Relaxed structures: P42/nmc ZrO2(101) on R3m InSe(0001)

2 cells of ZrO2(101) on 3 of InSe(0001), with [1-1-1] along [10-10]; the film is strained by −3.1% and −4.6% in the plane and +8.2% along its normal. The learned potential PET-MAD placed the film on the substrate, for up to three pairs of terminations. DFT then relaxed up to 6 Å on each side of the interface, with the rest of the substrate held and the rest of the film rigid, and the same atoms of each slab alone.

The interface (18 In, 56 O, 18 Se and 28 Zr atoms), relaxed in r2SCAN+rVV10:
120
Lattice="0 6.9663 0 -6.033 -3.4832 0 0 0 60.48" pbc="T T F"
Se -6.028 -3.477 7.298
Se -4.017 0.006 7.298
Se -2.006 3.489 7.298
In -6.028 -1.155 8.571
In -2.006 -1.155 8.571
In -4.017 2.328 8.571
In -2.011 -1.161 11.366
In -4.022 2.322 11.366
In 0 2.322 11.366
Se -4.022 0 12.637
Se 0 0 12.637
Se -2.011 3.483 12.637
Se -2.011 -1.161 15.741
Se -4.022 2.322 15.741
Se 0 2.322 15.741
In -4.022 -2.322 17.011
In -2.011 1.161 17.011
In 0 4.644 17.011
In -4.022 -2.322 19.799
In -2.011 1.161 19.799
In 0 4.644 19.799
Se -2.011 -1.161 21.069
Se -4.022 2.322 21.069
Se 0 2.322 21.069
Se -4.022 -2.322 24.174
Se -2.011 1.161 24.174
Se 0 4.644 24.174
In -6.028 -3.478 25.437
In -4.021 -0.007 25.445
In -2.016 3.485 25.435
In -3.988 0.008 28.236
In -0.014 0.01 28.221
In -1.999 3.448 28.217
Se -6.029 1.16 29.445
Se -1.998 1.158 29.508
Se -4.007 4.63 29.507
O -3.094 -0.357 32.184
O -0.12 1.359 32.182
O -2.946 2.82 32.308
O -5.984 1.117 32.532
Zr -4.054 -2.234 32.723
Zr -4.011 1.233 33.234
Zr -1.038 2.95 33.234
Zr -0.988 6.391 33.259
O -5.03 3.172 33.77
O -2.209 4.799 33.768
O -4.885 -0.79 34.046
O -1.945 1.088 34.093
O -4.142 1.315 35.34
O -1.044 3.104 35.341
O -0.856 6.164 35.527
O -3.888 4.453 35.847
Zr -4.955 -0.668 36.107
Zr -1.963 1.117 36.161
Zr -5.003 2.891 36.458
Zr -1.979 4.637 36.459
O -3.027 -0.437 36.899
O -0.085 1.26 36.899
O -5.861 0.906 37.266
O -2.834 2.629 37.265
O -5.047 2.983 38.554
O -2.031 4.724 38.554
O -4.819 -0.909 38.921
O -1.803 0.833 38.921
Zr -5.903 0.978 39.344
Zr -2.886 2.72 39.344
Zr -5.951 -2.431 39.689
Zr -2.935 -0.689 39.689
O -4.02 1.2 40.114
O -1.004 2.941 40.114
O -3.789 4.275 40.478
O -0.773 6.016 40.478
O -6.023 -2.294 41.755
O -3.006 -0.552 41.755
O -5.795 0.781 42.122
O -2.778 2.522 42.122
Zr -3.862 4.409 42.545
Zr -0.845 6.151 42.545
Zr -3.91 1 42.89
Zr -0.894 2.742 42.89
O -4.996 2.89 43.315
O -1.979 4.631 43.315
O -4.765 -1.002 43.679
O -1.748 0.74 43.679
O -3.982 1.137 44.956
O -0.965 2.879 44.956
O -3.754 4.212 45.323
O -0.738 5.954 45.323
Zr -4.837 -0.867 45.746
Zr -1.821 0.874 45.746
Zr -4.886 2.69 46.091
Zr -1.869 4.432 46.091
O -5.971 -2.387 46.516
O -2.955 -0.646 46.516
O -5.74 0.688 46.88
O -2.724 2.429 46.88
O -4.928 2.764 48.159
O -1.912 4.506 48.159
O -4.705 -1.099 48.508
O -1.689 0.643 48.508
Zr -5.784 0.779 48.982
Zr -2.768 2.521 48.982
Zr -5.818 -2.658 49.253
Zr -2.802 -0.916 49.253
O -3.885 0.969 49.753
O -0.868 2.71 49.753
O -3.676 4.078 50.065
O -0.66 5.819 50.065
O -5.86 -2.595 51.314
O -2.843 -0.853 51.314
O -5.663 0.577 51.578
O -2.646 2.319 51.578
Zr -3.747 4.212 52.19
Zr -0.73 5.954 52.19
Zr -3.725 0.74 52.301
Zr -0.709 2.481 52.301
O -4.808 2.568 52.985
O -1.792 4.31 52.985
O -4.691 -1.159 53.18
O -1.675 0.583 53.18

The strained slab of P42/nmc ZrO2(101) alone (56 O and 28 Zr atoms), relaxed in r2SCAN+rVV10:
84
Lattice="0 6.9663 0 -6.033 -3.4832 0 0 0 34.56" pbc="T T F"
O -3.114 -0.41 6.805
O -0.075 1.336 6.822
O -2.944 2.831 6.951
O -5.976 1.099 7.097
Zr -4.027 -2.235 7.458
Zr -4.002 1.21 7.838
Zr -1.019 2.93 7.834
Zr -0.955 6.379 7.864
O -5.033 3.128 8.425
O -2.168 4.799 8.428
O -4.887 -0.778 8.691
O -1.939 1.061 8.689
O -4.119 1.301 9.957
O -1.045 3.075 9.951
O -0.848 6.166 10.16
O -3.883 4.443 10.44
Zr -4.95 -0.674 10.754
Zr -1.954 1.103 10.767
Zr -4.991 2.879 11.066
Zr -1.97 4.624 11.062
O -3.021 -0.452 11.52
O -0.075 1.253 11.522
O -5.857 0.896 11.875
O -2.825 2.619 11.874
O -5.037 2.967 13.163
O -2.021 4.709 13.163
O -4.809 -0.924 13.53
O -1.793 0.817 13.53
Zr -5.893 0.963 13.953
Zr -2.876 2.704 13.953
Zr -5.941 -2.446 14.298
Zr -2.925 -0.705 14.298
O -4.01 1.184 14.723
O -0.994 2.926 14.723
O -3.779 4.259 15.087
O -0.763 6.001 15.087
O -6.013 -2.309 16.364
O -2.996 -0.568 16.364
O -5.785 0.765 16.731
O -2.768 2.507 16.731
Zr -3.852 4.394 17.154
Zr -0.835 6.135 17.154
Zr -3.9 0.985 17.499
Zr -0.884 2.727 17.499
O -4.986 2.874 17.924
O -1.969 4.616 17.924
O -4.755 -1.018 18.288
O -1.738 0.724 18.288
O -3.972 1.122 19.565
O -0.955 2.863 19.565
O -3.744 4.197 19.932
O -0.727 5.938 19.932
Zr -4.827 -0.883 20.355
Zr -1.811 0.859 20.355
Zr -4.875 2.675 20.7
Zr -1.859 4.416 20.7
O -5.961 -2.403 21.125
O -2.945 -0.661 21.125
O -5.73 0.672 21.489
O -2.714 2.414 21.489
O -4.918 2.749 22.769
O -1.902 4.49 22.769
O -4.695 -1.114 23.117
O -1.679 0.627 23.117
Zr -5.774 0.764 23.591
Zr -2.757 2.505 23.591
Zr -5.808 -2.673 23.862
Zr -2.792 -0.932 23.862
O -3.875 0.953 24.362
O -0.858 2.695 24.362
O -3.666 4.062 24.674
O -0.65 5.804 24.674
O -5.85 -2.61 25.923
O -2.833 -0.869 25.923
O -5.653 0.562 26.187
O -2.636 2.303 26.187
Zr -3.737 4.197 26.799
Zr -0.72 5.939 26.799
Zr -3.715 0.724 26.91
Zr -0.699 2.466 26.91
O -4.798 2.553 27.594
O -1.782 4.294 27.594
O -4.681 -1.174 27.79
O -1.664 0.567 27.79
